Relaxed structures from a DFT study of these cases:
- a 2-atom Ir cluster on α-cristobalite SiO2(101) with 2.4 OSiMe3 and 2.4 OH per nm²
- a single Ir adatom on α-cristobalite SiO2(101) with 2.4 OSiMe3 and 2.4 OH per nm²
- a 3-atom Ir cluster on α-cristobalite SiO2(101) with 2.4 OSiMe3 and 2.4 OH per nm²
- a 4-atom Ir cluster on α-cristobalite SiO2(101) with 2.4 OSiMe3 and 2.4 OH per nm²
- a 5-atom Ir cluster on α-cristobalite SiO2(101) with 2.4 OSiMe3 and 2.4 OH per nm²
- a 6-atom Ir cluster on α-cristobalite SiO2(101) with 2.4 OSiMe3 and 2.4 OH per nm²

They can include metastable forms and reference structures, such as a clean host or a free molecule. Learned potentials proposed many of the starting structures, and made any amorphous part.

A slab (C12H48Ir3O64Si36, net moment 3 μB), relaxed in rev-vdW-DF2 with the first 40 atoms held:
163
Lattice="12.8567 0 0 -2.0524 12.6918 0 0 0 30.6" pbc="T T F"
H 7.08 2.814 2
H 3.353 5.987 2
H -0.375 9.16 2
H 8.755 12.333 2
H 1.73 0.184 2.474
H 10.859 3.357 2.474
H 7.132 6.53 2.474
H 3.405 9.703 2.474
O 5.86 1.102 3.332
O 2.133 4.275 3.332
O 11.262 7.448 3.332
O 7.535 10.621 3.332
Si 6.589 2.542 3.355
Si 2.862 5.715 3.355
Si -0.866 8.888 3.355
Si 8.264 12.061 3.355
Si 2.254 0.294 3.843
O 9.266 0.518 3.774
Si 11.383 3.467 3.843
O 5.539 3.691 3.774
Si 7.656 6.64 3.843
O 1.812 6.864 3.774
Si 3.929 9.813 3.843
O 10.942 10.037 3.774
O 0 2.816 3.898
O 9.129 5.989 3.898
O 5.402 9.162 3.898
O 1.675 12.335 3.898
Si 5.232 0.017 4.345
O 2.383 1.84 4.29
Si 1.505 3.19 4.345
O 11.512 5.013 4.29
Si 10.634 6.363 4.345
O 7.785 8.186 4.29
Si 6.907 9.536 4.345
O 4.058 11.358 4.29
O 7.806 2.577 4.414
O 4.078 5.75 4.414
O 0.351 8.923 4.414
O 9.48 12.096 4.414
Si 1.65 8.068 4.844
Si 9.107 1.715 4.856
O 10.414 2.677 4.893
Si 5.378 4.888 4.875
O 6.69 5.846 4.891
O 2.965 9.017 4.893
Si 10.778 11.23 4.87
O -0.768 12.191 4.891
O 6.956 10.181 5.841
O 5.292 0.637 5.851
O 1.512 3.812 5.855
O 10.655 6.981 5.863
O 8.907 1.073 6.332
O 1.387 7.464 6.32
O 5.176 4.32 6.388
O 10.569 10.6 6.351
O 5.695 8.357 7.238
Si 4.706 0.303 7.33
O 0.257 2.018 7.32
O 9.39 5.181 7.297
Si 6.4 9.823 7.32
O 1.918 11.547 7.258
Si 0.98 3.472 7.355
Si 10.101 6.641 7.354
O 3.652 1.464 7.74
Si 9.551 1.204 7.818
O -0.094 4.602 7.835
O 3.529 6.908 7.774
Si 2.067 7.61 7.779
O 9.009 7.74 7.844
O 5.298 10.932 7.779
O 11.018 0.528 7.922
Si 5.763 4.427 7.907
O -0.19 10.023 7.919
Si -1.67 10.701 7.857
O 7.25 3.774 7.976
O 9.69 2.758 8.258
Si 5.005 7.341 8.311
O 2.257 9.148 8.268
Si 1.315 10.489 8.344
O -1.493 12.253 8.302
O 5.906 0.32 8.439
Si 12.536 0.926 8.388
O 2.208 3.544 8.416
Si 8.789 4.104 8.36
O 5.875 5.974 8.421
O 7.59 9.871 8.423
O 11.303 6.666 8.461
O 8.545 0.432 8.833
O 1.088 6.837 8.81
Si 5.178 12.164 8.838
Si 3.48 2.631 8.86
O 4.799 3.588 8.911
Si -0.202 5.851 8.862
Si 8.86 8.967 8.909
O 10.197 9.893 8.86
O 4.932 8.05 9.788
H 4.564 8.951 9.813
O 1.43 11.141 9.825
O 12.591 1.568 9.884
O 8.837 4.656 9.899
O 3.199 1.978 10.304
H 9.678 4.56 10.374
O -0.274 5.416 10.436
O 8.578 8.489 10.421
H 0.623 11.144 10.417
O 5.067 11.585 10.357
H 0.167 0.994 10.575
H 2.872 6.547 10.775
H 8.091 12.458 10.827
H 6.874 5.862 10.936
H -0.577 8.195 10.911
H 2.599 4.832 11.131
H 7.954 10.669 11.136
H 10.449 6.367 11.173
H 1.174 8.52 11.208
H 8.02 1.698 11.443
C 2.413 5.854 11.492
C 7.749 11.677 11.531
C 0.28 8.022 11.615
Si 0.579 6.131 11.691
H 2.572 12.454 11.746
C 6.873 6.541 11.799
H 5.946 7.129 11.77
Si 8.392 7.619 11.838
Si 5.878 11.928 11.775
Si 3.309 1.849 11.942
H 5.532 2.978 11.851
Ir -0.864 10.1 11.91
Ir 10.25 11.615 11.869
C 9.943 6.614 12.115
H 1.061 2.902 12.209
C 7.726 1.024 12.265
H 4.28 4.127 12.323
Ir -0.491 12.585 12.444
C 3.989 0.174 12.544
H 6.692 1.257 12.545
C 4.622 3.093 12.459
H 2.924 5.977 12.459
H 9.717 5.676 12.648
H 8.181 11.805 12.56
H 6.868 5.924 12.713
H 10.644 7.189 12.738
H 0.066 8.37 12.668
H 5.239 9.707 12.692
C 1.698 2.256 12.828
H 1.306 11.959 12.846
C 5.151 10.752 13.028
H 8.368 1.253 13.131
H 12.056 4.629 13.127
H 4.079 10.973 13.149
H 0.955 1.431 13.226
C -0.032 5.393 13.305
C 8.281 8.787 13.299
H 7.376 9.405 13.311
H 9.164 9.448 13.358
H 4.572 0.391 13.453
H 4.895 2.965 13.519
H 1.934 2.751 13.784
H 0.8 4.917 13.843
H -0.466 6.155 13.968
H 5.629 10.839 14.014
H 8.269 8.171 14.214

A slab (C12H48Ir3O64Si36, net moment 3 μB), relaxed in PBEsol with the first 40 atoms held:
163
Lattice="12.8567 0 0 -2.0524 12.6918 0 0 0 30.6" pbc="T T F"
H 7.08 2.814 2
H 3.353 5.987 2
H -0.375 9.16 2
H 8.755 12.333 2
H 1.73 0.184 2.474
H 10.859 3.357 2.474
H 7.132 6.53 2.474
H 3.405 9.703 2.474
O 5.86 1.102 3.332
O 2.133 4.275 3.332
O 11.262 7.448 3.332
O 7.535 10.621 3.332
Si 6.589 2.542 3.355
Si 2.862 5.715 3.355
Si -0.866 8.888 3.355
Si 8.264 12.061 3.355
Si 2.254 0.294 3.843
O 9.266 0.518 3.774
Si 11.383 3.467 3.843
O 5.539 3.691 3.774
Si 7.656 6.64 3.843
O 1.812 6.864 3.774
Si 3.929 9.813 3.843
O 10.942 10.037 3.774
O 0 2.816 3.898
O 9.129 5.989 3.898
O 5.402 9.162 3.898
O 1.675 12.335 3.898
Si 5.232 0.017 4.345
O 2.383 1.84 4.29
Si 1.505 3.19 4.345
O 11.512 5.013 4.29
Si 10.634 6.363 4.345
O 7.785 8.186 4.29
Si 6.907 9.536 4.345
O 4.058 11.358 4.29
O 7.806 2.577 4.414
O 4.078 5.75 4.414
O 0.351 8.923 4.414
O 9.48 12.096 4.414
Si 9.105 1.72 4.846
Si 1.652 8.068 4.847
O 10.415 2.674 4.884
Si 5.38 4.892 4.86
O 6.687 5.851 4.882
O 2.963 9.018 4.882
Si 10.779 11.225 4.871
O -0.775 12.193 4.884
O 5.261 0.636 5.848
O 1.549 3.841 5.841
O 10.664 7.001 5.839
O 6.939 10.178 5.842
O 8.879 1.113 6.328
O 1.429 7.471 6.333
O 5.2 4.307 6.361
O 10.607 10.584 6.366
O 0.384 2.029 7.287
O 2.12 11.482 7.349
Si 4.832 0.267 7.374
Si 1.117 3.472 7.357
O 9.542 5.222 7.396
Si 10.261 6.671 7.372
O 5.921 8.33 7.38
Si 6.535 9.828 7.373
O 3.682 6.947 7.625
O 11.079 0.556 7.696
Si 9.597 1.217 7.773
O 7.377 3.776 7.814
Si 5.872 4.38 7.838
Si 2.19 7.568 7.761
O -0.068 10.062 7.836
Si -1.54 10.723 7.829
O 3.747 1.345 7.906
O 9.234 7.794 7.925
O 5.434 10.867 7.947
O 0.022 4.51 7.952
Si 12.562 0.91 8.22
O -1.42 12.295 8.191
O 9.781 2.755 8.257
O 11.578 6.732 8.311
Si 5.115 7.278 8.316
O 2.317 9.08 8.319
O 7.836 9.962 8.335
O 6.121 0.359 8.351
O 2.374 3.502 8.369
Si 8.873 4.1 8.358
O 5.977 5.906 8.398
Si 1.426 10.449 8.399
O 8.717 0.395 8.839
O 1.334 6.684 8.814
Si 3.623 2.607 8.916
O 4.97 3.516 8.861
Si -0.049 5.84 8.878
Si 9.015 9.038 8.941
Si 5.316 12.178 8.908
O 10.4 9.954 8.974
O 12.498 1.444 9.798
O 4.952 7.815 9.845
O 8.921 4.518 9.926
O 1.441 11.046 9.889
H 12.151 2.335 9.988
H 4.545 8.692 9.959
H -0.396 8.414 10.177
H 8.293 5.179 10.267
O 3.368 2.15 10.434
O -0.285 5.458 10.436
O 8.681 8.528 10.421
H 0.569 11.013 10.42
O 5.123 11.744 10.446
H 10.828 7.909 10.767
H 7.541 2.182 10.89
H 5.82 1.752 11.093
C -0.991 8.118 11.06
Ir -1.468 10.519 11.117
H 6.916 6.135 11.269
Ir 0.404 0.201 11.408
H 0.792 3.591 11.415
H 3.799 5.068 11.447
H 6.288 9.977 11.45
H 2.126 7.187 11.464
C 6.816 1.686 11.557
H 9.763 0.338 11.669
Si -0.247 6.531 11.734
Si 8.026 8.248 11.941
H -0.892 8.888 11.922
Si 5.269 12.612 11.885
Si 3.101 2.721 11.977
H 5.163 4.071 12.006
H 8.527 5.779 12.034
C 7.636 6.425 12.056
H 5.582 8.483 12.108
C 1.274 3.031 12.231
C 4.096 4.29 12.169
C 6.434 9.175 12.186
C 1.492 6.854 12.3
H 0.744 2.054 12.412
H 6.799 2.258 12.5
C 7.046 12.628 12.452
H 1.954 5.962 12.748
H 7.436 11.64 12.734
H 3.113 11.702 12.697
H 10.536 5.633 12.771
H 3.12 0.473 12.953
H 7.129 6.229 13.016
H 9.691 9.744 13.043
Ir -0.571 11.571 13.04
C 11.585 5.759 13.079
H 1.485 7.655 13.058
C 4.141 11.749 13.09
C 3.611 1.447 13.23
H 1.122 3.595 13.169
H 3.989 4.71 13.183
C 9.262 8.74 13.239
H 6.424 9.628 13.19
H 9.195 0.594 13.332
H 4.695 1.283 13.294
H 11.981 4.761 13.325
H 10.102 8.035 13.311
H 4.484 10.718 13.265
H 11.607 6.367 13.997
H 4.118 12.267 14.062
H 3.241 1.747 14.225
H 8.762 8.764 14.222

A slab (C12H48Ir3O64Si36, net moment 3 μB), relaxed in rev-vdW-DF2 with the first 40 atoms held:
163
Lattice="12.8567 0 0 -2.0524 12.6918 0 0 0 30.6" pbc="T T F"
H 7.08 2.814 2
H 3.353 5.987 2
H -0.375 9.16 2
H 8.755 12.333 2
H 1.73 0.184 2.474
H 10.859 3.357 2.474
H 7.132 6.53 2.474
H 3.405 9.703 2.474
O 5.86 1.102 3.332
O 2.133 4.275 3.332
O 11.262 7.448 3.332
O 7.535 10.621 3.332
Si 6.589 2.542 3.355
Si 2.862 5.715 3.355
Si -0.866 8.888 3.355
Si 8.264 12.061 3.355
Si 2.254 0.294 3.843
O 9.266 0.518 3.774
Si 11.383 3.467 3.843
O 5.539 3.691 3.774
Si 7.656 6.64 3.843
O 1.812 6.864 3.774
Si 3.929 9.813 3.843
O 10.942 10.037 3.774
O 0 2.816 3.898
O 9.129 5.989 3.898
O 5.402 9.162 3.898
O 1.675 12.335 3.898
Si 5.232 0.017 4.345
O 2.383 1.84 4.29
Si 1.505 3.19 4.345
O 11.512 5.013 4.29
Si 10.634 6.363 4.345
O 7.785 8.186 4.29
Si 6.907 9.536 4.345
O 4.058 11.358 4.29
O 7.806 2.577 4.414
O 4.078 5.75 4.414
O 0.351 8.923 4.414
O 9.48 12.096 4.414
Si 9.104 1.719 4.851
O 10.418 2.673 4.893
Si 5.379 4.889 4.866
O 6.688 5.851 4.891
Si 1.649 8.065 4.855
O 2.964 9.016 4.892
Si 10.777 11.222 4.877
O -0.773 12.191 4.894
O 5.253 0.64 5.849
O 1.559 3.846 5.84
O 10.67 7.021 5.834
O 6.929 10.182 5.846
O 8.876 1.102 6.33
O 1.413 7.458 6.339
O 5.196 4.285 6.362
O 10.591 10.572 6.369
O 0.375 2.01 7.258
Si 1.089 3.47 7.345
O 9.502 5.209 7.313
O 2.078 11.48 7.345
Si 4.786 0.274 7.367
Si 10.217 6.669 7.351
O 5.851 8.334 7.357
Si 6.48 9.832 7.369
O 11.071 0.534 7.727
O 3.644 6.898 7.666
Si 9.59 1.207 7.781
O 7.365 3.739 7.847
Si 5.862 4.362 7.846
Si 2.156 7.544 7.78
Si -1.571 10.699 7.843
O 3.688 1.358 7.874
O -0.031 4.513 7.893
O 9.166 7.785 7.891
O -0.098 10.028 7.872
O 5.374 10.883 7.926
Si 12.565 0.903 8.224
O -1.428 12.274 8.213
O 9.789 2.752 8.257
Si 8.878 4.102 8.33
O 11.503 6.712 8.34
Si 5.093 7.26 8.316
O 2.306 9.066 8.325
O 6.064 0.378 8.365
O 2.32 3.515 8.395
O 5.986 5.901 8.38
O 7.762 9.95 8.366
Si 1.406 10.435 8.404
O 8.68 0.398 8.834
O 1.268 6.681 8.828
Si 3.58 2.607 8.91
O 4.934 3.515 8.863
Si -0.106 5.811 8.868
Si 8.953 9.012 8.939
Si 5.267 12.19 8.903
O 10.343 9.93 8.97
O 12.541 1.475 9.795
O 8.979 4.596 9.88
O 4.959 7.797 9.852
O 1.436 11.046 9.897
H 12.087 2.318 9.983
H 4.491 8.639 9.993
H 8.335 5.249 10.206
H -0.422 8.376 10.321
O 3.342 2.12 10.425
O -0.325 5.368 10.415
O 8.625 8.462 10.411
H 0.586 11.027 10.435
O 5.083 11.772 10.449
H 10.775 7.791 10.712
H 7.617 2.243 10.786
H 5.901 1.829 11.028
C -1.086 7.995 11.117
H 6.783 6.07 11.155
Ir -1.567 10.514 11.163
H 3.717 5.12 11.281
H 6.188 9.903 11.325
H 9.807 0.441 11.424
H 0.774 3.545 11.431
Ir 0.391 0.204 11.482
C 6.902 1.77 11.478
H 2.019 7.087 11.572
Si 7.404 0.001 11.845
H 5.136 4.191 11.811
Si -0.352 6.39 11.758
Si 7.91 8.176 11.91
Si 3.121 2.768 11.952
C 4.072 4.382 12.017
C 7.429 6.366 12
H -1.118 8.718 11.991
H 8.287 5.685 12.094
C 6.378 9.211 12.154
C 9.23 0.01 12.258
C 1.289 3.036 12.256
H 5.495 8.564 12.266
H 6.903 2.37 12.403
C 1.362 6.761 12.394
H 0.786 2.061 12.492
H 7.606 11.713 12.467
H 10.414 5.386 12.641
H 3.255 11.804 12.822
H 1.833 5.905 12.892
H 6.819 6.224 12.909
H 3.341 0.563 13.023
H 4.002 4.842 13.016
C 11.433 5.539 13.026
H 9.415 0.643 13.142
H 1.301 7.589 13.12
H 6.486 9.805 13.073
C 3.725 1.577 13.249
H 1.151 3.634 13.173
H 9.514 9.606 13.185
Ir -0.771 11.486 13.182
C 4.294 11.911 13.171
H 4.817 1.537 13.329
H 11.845 4.55 13.272
H 9.97 7.891 13.326
C 9.116 8.578 13.278
H 4.663 10.912 13.438
H 11.37 6.121 13.959
H 4.286 12.523 14.086
H 3.32 1.873 14.23
H 8.578 8.507 14.239

A slab (C12H48Ir4O64Si36), relaxed in r2SCAN+rVV10 with the first 40 atoms held:
164
Lattice="12.8567 0 0 -2.0524 12.6918 0 0 0 30.6" pbc="T T F"
H 7.08 2.814 2
H 3.353 5.987 2
H -0.375 9.16 2
H 8.755 12.333 2
H 1.73 0.184 2.474
H 10.859 3.357 2.474
H 7.132 6.53 2.474
H 3.405 9.703 2.474
O 5.86 1.102 3.332
O 2.133 4.275 3.332
O 11.262 7.448 3.332
O 7.535 10.621 3.332
Si 6.589 2.542 3.355
Si 2.862 5.715 3.355
Si -0.866 8.888 3.355
Si 8.264 12.061 3.355
Si 2.254 0.294 3.843
O 9.266 0.518 3.774
Si 11.383 3.467 3.843
O 5.539 3.691 3.774
Si 7.656 6.64 3.843
O 1.812 6.864 3.774
Si 3.929 9.813 3.843
O 10.942 10.037 3.774
O 0 2.816 3.898
O 9.129 5.989 3.898
O 5.402 9.162 3.898
O 1.675 12.335 3.898
Si 5.232 0.017 4.345
O 2.383 1.84 4.29
Si 1.505 3.19 4.345
O 11.512 5.013 4.29
Si 10.634 6.363 4.345
O 7.785 8.186 4.29
Si 6.907 9.536 4.345
O 4.058 11.358 4.29
O 7.806 2.577 4.414
O 4.078 5.75 4.414
O 0.351 8.923 4.414
O 9.48 12.096 4.414
Si 9.109 1.724 4.838
Si 5.377 4.893 4.844
Si 1.649 8.069 4.834
Si 10.778 11.231 4.848
O 10.411 2.677 4.865
O 6.682 5.845 4.865
O 2.956 9.017 4.865
O -0.78 12.196 4.868
O 5.257 0.622 5.846
O 1.494 3.803 5.849
O 10.67 7.01 5.827
O 6.929 10.175 5.836
O 8.957 1.122 6.323
O 5.181 4.296 6.328
O 1.431 7.456 6.303
O 10.592 10.584 6.316
O 9.663 5.071 7.235
O 5.884 8.24 7.225
Si 4.815 0.205 7.35
Si 10.279 6.564 7.328
Si 6.503 9.727 7.33
O 2.074 11.438 7.278
O 0.518 1.935 7.405
Si 1.153 3.426 7.382
O 3.666 6.898 7.606
O 7.409 3.781 7.666
Si 2.181 7.518 7.728
O 11.133 0.613 7.814
Si 9.616 1.177 7.792
Si 5.901 4.34 7.775
O -0.092 9.999 7.77
Si -1.583 10.606 7.784
O 3.749 1.274 7.92
O 9.158 7.559 7.937
O 0.047 4.409 8.031
O 5.396 10.723 7.957
Si 5.121 7.224 8.228
O 6.107 0.232 8.318
Si 12.646 0.83 8.307
O 2.481 3.519 8.284
Si 8.884 4.084 8.255
O 5.971 5.856 8.348
O 11.574 6.633 8.28
O 2.297 9.033 8.274
O 7.781 9.769 8.311
Si 1.395 10.385 8.311
O -1.457 12.146 8.267
O 9.683 2.685 8.371
O 8.722 0.24 8.733
O 1.329 6.617 8.745
O 5.064 3.414 8.784
O 10.345 9.768 8.798
Si 3.676 2.586 8.862
Si -0.047 5.785 8.886
Si 9 8.875 8.872
Si 5.307 12.065 8.864
O 5.028 7.832 9.729
O 8.859 4.707 9.75
O 1.435 10.943 9.813
O -0.141 1.249 9.922
H 8.422 5.554 9.875
H 4.571 8.671 9.852
H 0 8.532 10.091
H 12.339 2.084 10.224
H 0.694 11.369 10.284
O 3.383 2.188 10.382
O 8.699 8.415 10.378
O 5.157 11.714 10.427
O -0.247 5.511 10.458
H 7.761 2.17 10.566
H 11.24 8.288 10.73
H 10.019 0.245 11.043
H 6.097 1.761 10.992
C -0.56 8.278 10.992
H 4.109 5.119 11.124
H 2.421 6.96 11.218
C 7.131 1.729 11.343
Ir 0.832 0.001 11.511
H 1.136 3.996 11.451
H 6.252 9.814 11.477
H 5.454 4.072 11.583
H 7.111 5.944 11.616
Si 0.006 6.653 11.671
H -0.379 9.085 11.713
Si 5.596 12.674 11.731
Si 3.316 2.885 11.896
C 4.441 4.377 11.855
Si 8.09 8.182 11.892
C 7.45 12.587 11.939
H 1.91 12.195 12.031
H 8.817 5.776 12.069
C 1.805 6.843 12.112
H 5.635 8.271 12.058
H 7.779 11.564 12.133
H 7.21 2.37 12.225
C 1.552 3.368 12.239
C 7.914 6.365 12.229
C 6.445 8.992 12.167
H 0.928 2.47 12.341
H 2.212 6.026 12.704
H 1.9 7.765 12.696
Ir 10.784 10.897 12.699
H 9.839 0.505 12.782
H 4.485 4.869 12.83
H 10.35 8.682 12.819
H 10.805 6.058 12.917
Ir 0.67 12.632 12.858
H 4.931 1.478 13.098
C -0.986 6.099 13.143
C 9.317 8.934 13.099
H 3.69 11.799 13.05
C 3.851 1.635 13.159
H 1.479 3.913 13.184
H 6.411 9.389 13.184
H 9.109 10.054 13.204
C 4.74 12.023 13.246
H 7.606 6.229 13.27
H -0.678 5.106 13.475
H 5.213 11.114 13.618
H 6.829 0.075 14.047
H -0.843 6.792 13.976
H 9.163 8.582 14.122
Ir -0.221 10.844 14.051
H 3.605 2.041 14.151

A slab (C12H48Ir4O64Si36), relaxed in r2SCAN+rVV10 with the first 40 atoms held:
164
Lattice="12.8567 0 0 -2.0524 12.6918 0 0 0 30.6" pbc="T T F"
H 7.08 2.814 2
H 3.353 5.987 2
H -0.375 9.16 2
H 8.755 12.333 2
H 1.73 0.184 2.474
H 10.859 3.357 2.474
H 7.132 6.53 2.474
H 3.405 9.703 2.474
O 5.86 1.102 3.332
O 2.133 4.275 3.332
O 11.262 7.448 3.332
O 7.535 10.621 3.332
Si 6.589 2.542 3.355
Si 2.862 5.715 3.355
Si -0.866 8.888 3.355
Si 8.264 12.061 3.355
Si 2.254 0.294 3.843
O 9.266 0.518 3.774
Si 11.383 3.467 3.843
O 5.539 3.691 3.774
Si 7.656 6.64 3.843
O 1.812 6.864 3.774
Si 3.929 9.813 3.843
O 10.942 10.037 3.774
O 0 2.816 3.898
O 9.129 5.989 3.898
O 5.402 9.162 3.898
O 1.675 12.335 3.898
Si 5.232 0.017 4.345
O 2.383 1.84 4.29
Si 1.505 3.19 4.345
O 11.512 5.013 4.29
Si 10.634 6.363 4.345
O 7.785 8.186 4.29
Si 6.907 9.536 4.345
O 4.058 11.358 4.29
O 7.806 2.577 4.414
O 4.078 5.75 4.414
O 0.351 8.923 4.414
O 9.48 12.096 4.414
Si 9.11 1.728 4.83
Si 1.646 8.069 4.838
O 10.412 2.677 4.866
Si 5.378 4.891 4.852
O 6.684 5.842 4.866
O 2.958 9.013 4.866
Si 10.777 11.233 4.852
O -0.774 12.187 4.865
O 5.274 0.63 5.84
O 10.67 6.988 5.832
O 6.917 10.152 5.847
O 1.503 3.8 5.851
O 8.928 1.163 6.325
O 5.215 4.295 6.347
O 1.409 7.481 6.317
O 10.563 10.614 6.326
O 9.669 4.986 7.184
O 5.888 8.161 7.206
O 2.081 11.388 7.196
Si 4.822 0.156 7.318
O 0.522 1.847 7.282
Si 10.262 6.504 7.314
Si 6.499 9.653 7.328
Si 1.123 3.345 7.362
O 3.621 6.928 7.628
O -0.121 10.023 7.739
O 11.13 0.597 7.751
Si 9.612 1.102 7.778
Si 5.834 4.329 7.841
Si 2.129 7.52 7.757
Si -1.625 10.615 7.801
O 3.734 1.189 7.907
O 7.375 3.827 7.851
O 9.122 7.473 7.911
O 0.028 4.351 8.012
O 5.366 10.611 7.978
O 6.099 0.148 8.301
Si 12.625 0.862 8.338
O 2.435 3.429 8.296
Si 8.904 4.062 8.259
O 11.545 6.568 8.279
Si 5.076 7.23 8.254
O 7.774 9.679 8.307
Si 1.363 10.399 8.265
O 5.853 5.828 8.445
O 2.211 9.023 8.359
O -1.519 12.125 8.364
O 9.607 2.603 8.458
O 8.714 0.124 8.657
O 4.994 3.351 8.798
O 1.29 6.583 8.754
O 10.346 9.671 8.768
Si 3.62 2.49 8.865
Si -0.07 5.719 8.869
Si 8.997 8.784 8.868
Si 5.296 11.977 8.854
O 9.188 4.722 9.734
O 5.006 7.893 9.73
O -0.165 1.487 9.812
H 4.66 8.787 9.822
O 1.374 11.049 9.751
H 0.977 11.918 9.875
H 11.91 1.959 10.225
H 8.495 5.155 10.248
H 7.998 11.126 10.222
H 7.056 2.072 10.307
O 3.322 1.989 10.356
O -0.288 5.483 10.447
O 8.732 8.294 10.368
O 5.168 11.669 10.423
H 0.06 8.651 10.497
H 9.603 11.755 10.731
H 11.217 8.295 10.82
Ir 9.946 2.683 10.899
H 6.888 5.937 11.011
C 8.568 11.563 11.039
H 5.642 1.401 11.115
C 6.704 1.623 11.239
C -0.636 8.249 11.239
H 6.332 9.806 11.347
H 3.852 4.869 11.362
H 0.869 3.574 11.472
H 2.31 6.892 11.573
Si 7.641 0.06 11.667
Si -0.119 6.536 11.719
Si 8 8.005 11.825
Ir 9.877 0.576 11.87
Si 3.106 2.56 11.91
H 5.204 3.858 11.871
C 7.478 6.208 11.896
H 8.584 10.85 11.872
H 6.835 2.361 12.034
C 4.158 4.094 12.071
H 8.291 5.49 12.062
H -0.599 8.919 12.103
C 6.493 9.055 12.118
H 0.723 1.984 12.203
C 1.309 2.905 12.213
H 5.592 8.444 12.185
C 1.619 6.578 12.361
H 10.574 5.753 12.565
H 1.95 5.612 12.737
H 6.802 6.074 12.745
H 3.245 0.252 12.762
Ir 10.561 3.607 12.956
C 11.593 5.771 13.004
H 3.857 11.65 13.03
C 3.636 1.22 13.087
H 4.094 4.522 13.076
H 12.08 4.741 13.116
H 10.178 7.869 13.052
H 6.616 9.582 13.066
H 4.717 1.13 13.186
H 1.187 3.351 13.206
H 1.695 7.306 13.173
C 9.224 8.373 13.183
C 4.863 12.028 13.233
H 9.427 9.444 13.252
H 5.454 11.215 13.65
Ir 10.373 1.561 13.945
H 6.848 0.122 13.99
H 11.532 6.254 13.978
H 3.223 1.418 14.079
H 8.802 8.055 14.142

A slab (C12H48Ir4O64Si36, net moment 2 μB), relaxed in r2SCAN+rVV10 with the first 40 atoms held:
164
Lattice="12.8567 0 0 -2.0524 12.6918 0 0 0 30.6" pbc="T T F"
H 7.08 2.814 2
H 3.353 5.987 2
H -0.375 9.16 2
H 8.755 12.333 2
H 1.73 0.184 2.474
H 10.859 3.357 2.474
H 7.132 6.53 2.474
H 3.405 9.703 2.474
O 5.86 1.102 3.332
O 2.133 4.275 3.332
O 11.262 7.448 3.332
O 7.535 10.621 3.332
Si 6.589 2.542 3.355
Si 2.862 5.715 3.355
Si -0.866 8.888 3.355
Si 8.264 12.061 3.355
Si 2.254 0.294 3.843
O 9.266 0.518 3.774
Si 11.383 3.467 3.843
O 5.539 3.691 3.774
Si 7.656 6.64 3.843
O 1.812 6.864 3.774
Si 3.929 9.813 3.843
O 10.942 10.037 3.774
O 0 2.816 3.898
O 9.129 5.989 3.898
O 5.402 9.162 3.898
O 1.675 12.335 3.898
Si 5.232 0.017 4.345
O 2.383 1.84 4.29
Si 1.505 3.19 4.345
O 11.512 5.013 4.29
Si 10.634 6.363 4.345
O 7.785 8.186 4.29
Si 6.907 9.536 4.345
O 4.058 11.358 4.29
O 7.806 2.577 4.414
O 4.078 5.75 4.414
O 0.351 8.923 4.414
O 9.48 12.096 4.414
Si 9.111 1.726 4.822
Si 1.651 8.073 4.834
Si 10.774 11.234 4.845
O 10.41 2.68 4.865
Si 5.378 4.89 4.857
O 6.68 5.846 4.864
O 2.956 9.022 4.866
O -0.775 12.187 4.866
O 10.699 6.988 5.831
O 5.259 0.606 5.852
O 1.513 3.796 5.853
O 6.905 10.149 5.854
O 8.922 1.095 6.281
O 1.445 7.497 6.319
O 10.53 10.609 6.308
O 5.203 4.307 6.356
O 9.358 5.193 7.182
Si 4.702 0.295 7.336
O 0.302 1.988 7.302
Si 0.988 3.447 7.345
Si 10.082 6.636 7.276
O 5.671 8.374 7.305
O 1.887 11.562 7.327
Si 6.396 9.819 7.357
O 9.016 7.766 7.682
Si 9.548 1.252 7.751
O 3.663 1.453 7.763
O -0.1 4.546 7.831
Si 2.039 7.62 7.808
O -0.217 10.036 7.796
Si -1.696 10.684 7.792
O 11.009 0.587 7.868
Si 5.771 4.423 7.872
O 3.505 6.956 7.889
O 5.329 10.917 7.882
O 7.254 3.793 7.983
O 9.671 2.797 8.192
O -1.523 12.231 8.231
Si 12.526 0.902 8.329
Si 8.797 4.152 8.289
Si 5.01 7.337 8.347
O 2.145 9.141 8.347
Si 1.238 10.482 8.341
O 5.902 0.297 8.415
O 2.204 3.51 8.41
O 5.854 5.961 8.355
O 11.256 6.605 8.395
O 7.62 9.837 8.413
O 8.524 0.478 8.703
O 1.035 6.786 8.748
Si -0.252 5.816 8.812
Si 8.891 8.919 8.817
O 10.224 9.834 8.786
Si 3.493 2.636 8.852
O 4.793 3.598 8.857
Si 5.192 12.201 8.851
O 12.567 1.5 9.842
O 8.909 4.769 9.786
O 5.048 8.077 9.793
O 1.183 11.023 9.876
H 9.775 5.062 10.085
H 0.718 11.845 10.122
O 8.702 8.199 10.233
O 3.266 2 10.306
H 7.455 2.358 10.3
H 0.452 1.154 10.432
O -0.374 5.422 10.383
O 5.161 11.884 10.44
H 0.336 8.537 10.521
H 4.731 7.602 10.564
H 7.9 12.328 10.576
H 9.877 1.397 10.792
H 2.481 5.497 10.963
H 11.51 8.144 10.989
H 5.994 1.875 11.14
H 6.556 6.563 11.105
H 2.497 7.252 11.143
C 7.079 1.938 11.234
C 9.683 0.447 11.292
C -0.297 8.126 11.309
Ir -1.142 10.583 11.537
Ir 9.832 12.274 11.459
Si 7.82 0.268 11.567
C 2.126 6.323 11.583
Si 0.255 6.351 11.619
H 6.553 9.956 11.719
H 0.913 3.236 11.813
Si 8.301 8.191 11.84
Si 3.033 1.982 11.94
H 4.132 4.234 11.927
H 7.868 5.749 11.915
H 7.317 2.65 12.028
C 7.239 6.642 11.951
Ir 1.289 0.133 12.241
H -0.169 8.707 12.248
H 2.411 12.686 12.185
H 10.242 0.39 12.272
C 7.203 9.596 12.521
Ir 9.591 10.139 12.55
C 1.31 2.538 12.557
C 4.122 3.372 12.597
H 2.556 6.213 12.58
H 5.155 3.049 12.717
C 3.676 0.429 12.805
H 0.434 1.863 12.761
H 10.311 7.054 12.773
H 6.667 6.613 12.882
H 7.65 10.532 12.962
H 0.949 12.244 13.039
H 11.461 5.227 13.104
C -0.4 5.66 13.218
C 9.617 7.788 13.179
H 5.045 11.276 13.239
H 6.603 9.168 13.33
C 5.315 12.331 13.263
H 1.501 3.051 13.501
H 3.77 3.709 13.575
H 0.255 4.872 13.589
H 10.277 8.575 13.641
H 6.511 0.193 13.653
H 4.079 0.722 13.779
H -0.456 6.435 13.986
H 9.061 7.343 14.008
H 6.138 12.453 13.97
